Relaxed structures from a DFT study of the gas-phase ligand exchange WF6 + TiCl4 → WClF5 + TiCl3F

They can include metastable forms and fragments. Learned potentials proposed many of the starting structures.

An intermediate (4 Cl, 6 F, 1 Ti and 1 W atoms, singlet), relaxed in ωB97X-D3(BJ):
12
pbc="F F F"
W 1.274 -0.837 0.354
F 2.857 -1.761 0.17
F 2.432 0.09 1.453
F 0.356 -1.158 1.909
F -0.592 -0.63 -0.436
F 1.669 -0.035 -1.243
F 0.72 -2.525 -0.126
Ti -1.684 1.097 -0.471
Cl -2.277 3.152 -0.112
Cl 0.298 1.538 0.73
Cl -1.706 1.031 -2.623
Cl -3.347 0.037 0.394
